Relaxed surfaces of RbTe2Ni12Zn7Cu3 (P4/mmm)

Miller indices refer to the conventional cell with roughly a = 3.9 Å, c = 23.2 Å. A slab's termination, or an adsorbate's site, needn't be the most stable one. Unless it was free, the lattice is the bulk crystal's, which may come from another functional.

A (103) slab (12 Cu, 48 Ni, 4 Rb, 8 Te and 28 Zn atoms, net moment 0.2 μB), relaxed in r2SCAN with the first 64 atoms held:
100
Lattice="3.8818 0 0 0 25.913 0 0 0 33.1203" pbc="T T F"
Cu 1.941 16.597 12.334
Ni 0 8.116 12.412
Te 1.941 25.465 12.45
Zn 0 13.033 12.714
Ni 1.941 4.533 12.783
Ni 0 17.987 13.033
Zn 1.941 9.467 13.092
Rb 0 22.424 13.092
Ni 0 0.947 13.152
Ni 1.941 14.402 13.402
Zn 0 5.902 13.471
Te 1.941 19.382 13.735
Ni 0 10.819 13.772
Cu 1.941 2.338 13.851
Ni 1.941 7.244 14.146
Zn 0 15.767 14.089
Ni 0 3.661 14.517
Zn 1.941 12.183 14.459
Cu 0 8.595 14.826
Ni 1.941 17.115 14.767
Ni 1.941 0.075 14.885
Ni 0 13.53 15.136
Zn 1.941 5.007 15.194
Ni 1.941 9.947 15.506
Zn 0 1.424 15.564
Cu 1.941 14.852 15.801
Ni 0 6.371 15.88
Te 1.941 23.721 15.918
Zn 0 11.289 16.181
Ni 1.941 2.788 16.25
Ni 0 16.243 16.501
Zn 1.941 7.723 16.56
Rb 0 20.679 16.56
Ni 0 25.116 16.619
Zn 0 4.157 16.939
Ni 1.941 12.657 16.87
Ni 0 9.074 17.24
Te 1.941 17.638 17.203
Cu 1.941 0.593 17.319
Ni 1.941 5.499 17.614
Zn 0 14.022 17.556
Zn 1.941 10.439 17.926
Ni 0 1.916 17.984
Ni 1.941 15.371 18.235
Cu 0 6.851 18.294
Ni 1.941 24.244 18.353
Ni 0 11.785 18.604
Zn 1.941 3.262 18.662
Ni 1.941 8.202 18.974
Zn 0 25.592 19.032
Ni 0 4.627 19.348
Cu 1.941 13.108 19.269
Te 1.941 21.976 19.385
Zn 0 9.544 19.649
Ni 1.941 1.044 19.718
Zn 1.941 5.978 20.028
Ni 0 14.498 19.969
Rb 0 18.935 20.028
Ni 0 23.371 20.087
Ni 1.941 10.913 20.338
Zn 0 2.412 20.407
Ni 0 7.33 20.708
Te 1.941 15.893 20.67
Cu 1.941 24.762 20.787
Ni 1.941 3.795 8.239
Zn 0 5.114 8.615
Te 1.941 1.424 8.885
Ni 0 9.967 9.185
Ni 1.941 6.282 9.438
Ni 0 2.796 9.641
Zn 1.941 11.293 9.627
Zn 0 7.677 9.861
Ni 0 12.542 10.418
Cu 1.941 4.114 10.501
Ni 1.941 8.994 10.59
Zn 1.941 14.01 10.898
Ni 0 5.479 11.078
Ni 1.941 1.808 11.376
Cu 0 10.335 11.438
Zn 1.941 6.811 11.755
Ni 0 15.218 11.762
Ni 1.941 11.736 12.04
Zn 0 3.164 12.078
Ni 1.941 3.769 21.038
Zn 0 12.262 21.077
Ni 0 0.175 21.316
Zn 1.941 8.658 21.321
Cu 0 5.097 21.762
Ni 1.941 13.589 21.812
Zn 1.941 1.444 22.062
Ni 0 9.904 22.067
Ni 1.941 6.455 22.342
Cu 1.941 11.213 22.631
Zn 0 7.563 23.221
Ni 1.941 8.967 23.645
Ni 0 12.358 23.56
Rb 0 16.288 23.589
Te 1.941 13.63 24.45
Zn 0 9.96 24.591
Ni 1.941 11.225 24.933
